Relaxed structures: CoPdSb2

In CoPdSb2, a fraction x of the Pd atoms was replaced by Ag. Every composition used one cell of 12 atoms with 3 of these sites, and the atoms and the lattice relaxed.

CoPdSb2 (P-3m1), relaxed in GAM (VASP):
{"group": "P-3m1", "cell": {"a": 4.011, "c": 5.462}, "sites": [["Co", "1a", 0, 0, 0], ["Pd", "1b", 0, 0, 0.5], ["Sb", "2d", "1/3", "2/3", 0.2023]]}

CoPdSb2 (P-3m1), relaxed in r2SCAN+rVV10 (our DFT code):
{"group": "P-3m1", "cell": {"a": 3.959, "c": 5.369}, "sites": [["Co", "1a", 0, 0, 0], ["Pd", "1b", 0, 0, 0.5], ["Sb", "2d", "1/3", "2/3", 0.7835]]}

CoPdSb2 (P-3m1), relaxed in HSE12 (our DFT code):
{"group": "P-3m1", "cell": {"a": 3.928, "c": 5.389}, "sites": [["Co", "1a", 0, 0, 0], ["Pd", "1b", 0, 0, 0.5], ["Sb", "2d", "1/3", "2/3", 0.2138]]}

CoPdSb2 (P-3m1), relaxed in HSE06 (our DFT code):
{"group": "P-3m1", "cell": {"a": 3.94, "c": 5.39}, "sites": [["Co", "1a", 0, 0, 0], ["Pd", "1b", 0, 0, 0.5], ["Sb", "2d", "1/3", "2/3", 0.2145]]}

Co3AgPd2Sb6 (R-3), relaxed in PBEsol (our DFT code):
{"group": "R-3", "cell": {"a": 6.9, "c": 16.124}, "sites": [["Ag", "3a", 0, 0, 0], ["Co", "3b", 0, 0, 0.5], ["Co", "6c", 0, 0, 0.1633], ["Pd", "6c", 0, 0, 0.3332], ["Sb", "18f", 0.0021, 0.3431, 0.904]]}

Co3AgPd2Sb6 (R-3), relaxed in GAM (VASP):
{"group": "R-3", "cell": {"a": 7.025, "c": 16.585}, "sites": [["Ag", "3a", 0, 0, 0], ["Co", "3b", 0, 0, 0.5], ["Co", "6c", 0, 0, 0.1629], ["Pd", "6c", 0, 0, 0.3328], ["Sb", "18f", 0.0025, 0.3442, 0.898]]}

Co3AgPd2Sb6 (R-3), relaxed in r2SCAN+rVV10 (our DFT code):
{"group": "R-3", "cell": {"a": 6.912, "c": 16.239}, "sites": [["Ag", "3a", 0, 0, 0], ["Co", "3b", 0, 0, 0.5], ["Co", "6c", 0, 0, 0.1631], ["Pd", "6c", 0, 0, 0.3332], ["Sb", "18f", 0.0023, 0.3436, 0.9032]]}

Co3AgPd2Sb6 (R-3), relaxed in HSE12 (our DFT code) (doubtful: the run may have ended in a false, metastable or unconverged electronic or spin state):
{"group": "R-3", "cell": {"a": 6.767, "c": 16.947}, "sites": [["Ag", "3b", 0, 0, 0.5], ["Co", "3a", 0, 0, 0], ["Co", "6c", 0, 0, 0.3397], ["Pd", "6c", 0, 0, 0.1668], ["Sb", "18f", 0.0037, 0.6562, 0.4024]]}

Co3AgPd2Sb6 (R-3), relaxed in HSE06 (our DFT code) (doubtful: the run may have ended in a false, metastable or unconverged electronic or spin state):
{"group": "R-3", "cell": {"a": 6.8, "c": 16.815}, "sites": [["Ag", "3b", 0, 0, 0.5], ["Co", "3a", 0, 0, 0], ["Co", "6c", 0, 0, 0.339], ["Pd", "6c", 0, 0, 0.167], ["Sb", "18f", 0.0033, 0.6568, 0.4026]]}

Co3Ag2PdSb6 (R-3), relaxed in PBEsol (our DFT code):
{"group": "R-3", "cell": {"a": 6.954, "c": 16.277}, "sites": [["Ag", "6c", 0, 0, 0.1657], ["Co", "3a", 0, 0, 0], ["Co", "6c", 0, 0, 0.3286], ["Pd", "3b", 0, 0, 0.5], ["Sb", "18f", 0.0019, 0.6775, 0.5985]]}

Co3Ag2PdSb6 (R-3), relaxed in GAM (VASP):
{"group": "R-3", "cell": {"a": 7.1, "c": 16.85}, "sites": [["Ag", "6c", 0, 0, 0.1655], ["Co", "3a", 0, 0, 0], ["Co", "6c", 0, 0, 0.3279], ["Pd", "3b", 0, 0, 0.5], ["Sb", "18f", 0.0026, 0.6792, 0.6048]]}

Co3Ag2PdSb6 (R-3), relaxed in r2SCAN+rVV10 (our DFT code):
{"group": "R-3", "cell": {"a": 6.961, "c": 16.455}, "sites": [["Ag", "6c", 0, 0, 0.1657], ["Co", "3a", 0, 0, 0], ["Co", "6c", 0, 0, 0.3282], ["Pd", "3b", 0, 0, 0.5], ["Sb", "18f", 0.002, 0.6781, 0.5993]]}

Co3Ag2PdSb6 (R-3), relaxed in HSE12 (our DFT code) (doubtful: the run may have ended in a false, metastable or unconverged electronic or spin state):
{"group": "R-3", "cell": {"a": 6.857, "c": 17.073}, "sites": [["Ag", "6c", 0, 0, 0.1653], ["Co", "3a", 0, 0, 0], ["Co", "6c", 0, 0, 0.3247], ["Pd", "3b", 0, 0, 0.5], ["Sb", "18f", 0.0033, 0.6836, 0.601]]}

Co3Ag2PdSb6 (R-3), relaxed in HSE06 (our DFT code) (doubtful: the run may have ended in a false, metastable or unconverged electronic or spin state):
{"group": "R-3", "cell": {"a": 6.879, "c": 16.973}, "sites": [["Ag", "6c", 0, 0, 0.1653], ["Co", "3a", 0, 0, 0], ["Co", "6c", 0, 0, 0.3255], ["Pd", "3b", 0, 0, 0.5], ["Sb", "18f", 0.0029, 0.6821, 0.6006]]}

CoAgSb2 (P-3m1), relaxed in r2SCAN (our DFT code):
{"group": "P-3m1", "cell": {"a": 4.07, "c": 5.599}, "sites": [["Ag", "1b", 0, 0, 0.5], ["Co", "1a", 0, 0, 0], ["Sb", "2d", "1/3", "2/3", 0.8079]]}

CoAgSb2 (P-3m1), relaxed in PBEsol (our DFT code):
{"group": "P-3m1", "cell": {"a": 4.049, "c": 5.483}, "sites": [["Ag", "1b", 0, 0, 0.5], ["Co", "1a", 0, 0, 0], ["Sb", "2d", "1/3", "2/3", 0.1972]]}

CoAgSb2 (P-3m1), relaxed in GAM (VASP):
{"group": "P-3m1", "cell": {"a": 4.147, "c": 5.707}, "sites": [["Ag", "1b", 0, 0, 0.5], ["Co", "1a", 0, 0, 0], ["Sb", "2d", "1/3", "2/3", 0.8231]]}

CoAgSb2 (P-3m1), relaxed in r2SCAN+rVV10 (our DFT code):
{"group": "P-3m1", "cell": {"a": 4.052, "c": 5.557}, "sites": [["Ag", "1b", 0, 0, 0.5], ["Co", "1a", 0, 0, 0], ["Sb", "2d", "1/3", "2/3", 0.806]]}

CoAgSb2 (P-3m1), relaxed in HSE12 (our DFT code) (doubtful: the run may have ended in a false, metastable or unconverged electronic or spin state):
{"group": "P-3m1", "cell": {"a": 4.011, "c": 5.744}, "sites": [["Ag", "1b", 0, 0, 0.5], ["Co", "1a", 0, 0, 0], ["Sb", "2d", "1/3", "2/3", 0.1881]]}

CoAgSb2 (P-3m1), relaxed in HSE06 (our DFT code) (doubtful: the run may have ended in a false, metastable or unconverged electronic or spin state):
{"group": "P-3m1", "cell": {"a": 4.025, "c": 5.709}, "sites": [["Ag", "1b", 0, 0, 0.5], ["Co", "1a", 0, 0, 0], ["Sb", "2d", "1/3", "2/3", 0.8114]]}
